Sr2LiO2Br (R-3m)

This crystal was derived from Sr2AgO2Br (R-3m; itself a constructed crystal) by replacing Ag by Li.

r2SCAN: meta-GGA DFT (our DFT code), gave the structure
HSE06: hybrid DFT (our DFT code), at the r2SCAN geometry
PBEsol: plane-wave DFT (our DFT code), relaxed for itself

Computing times, on virtual CPUs of a shared AMD EPYC server
Method | k-points | One run
r2SCAN (our DFT code) | 7×7×7 | 29 s on 1 CPU
PBEsol (our DFT code) | 7×7×7 | 17 s on 1 CPU
r2SCAN+D4 (our DFT code) | 7×7×7 | 55 s on 1 CPU
M08-HX (VASP) | 4×4×4 | not given
HSE06 (our DFT code) | 4×4×4 | 30 s on 1 CPU
One run is the wall time to compute the 6-atom cell from scratch, at fixed geometry with those k-points, plus any analysis of its bands, orbitals and charges, which differs between methods.

The formation energy's elemental references include the Br2 molecule.

data_Sr2LiO2Br
_symmetry_space_group_name_H-M 'R-3m'
_symmetry_Int_Tables_number 166
_cell_length_a 3.939
_cell_length_b 3.939
_cell_length_c 29.498
_cell_angle_alpha 90
_cell_angle_beta 90
_cell_angle_gamma 120
loop_
_atom_site_label
_atom_site_fract_x
_atom_site_fract_y
_atom_site_fract_z
O1 0 0 0.0603
Br1 0 0 0.5
Sr1 0 0 0.2453
Li1 0 0 0

Sr has 3 Br at 3.25 and 3 O at 2.42 Å.

At 0 K, r2SCAN finds no imaginary vibration at the zone centre.

Property | Method and value
Band gap (eV) | r2SCAN gives 3.46, HSE06 gives 4.37, PBEsol gives 2.99
Formation energy (eV/atom) | r2SCAN gives −2.546, PBEsol gives −2.380
Volume per atom (Å³) | r2SCAN gives 22.02, PBEsol gives 21.44
Mean static permittivity | r2SCAN gives 7.0, PBEsol gives 7.5
Bulk modulus (GPa) | PBEsol gives 51
Harmonic-mean electron mass (m_e) | r2SCAN gives 0.486, PBEsol gives 0.436

In r2SCAN the gap is indirect; the valence edge is mainly O p; the conduction edge is mainly Li s and Sr s. M08-HX typically makes a semiconductor's gap 2.1 eV too wide. The hybrid M08-HX in the program VASP disagrees on the band gap, giving 6.42 eV.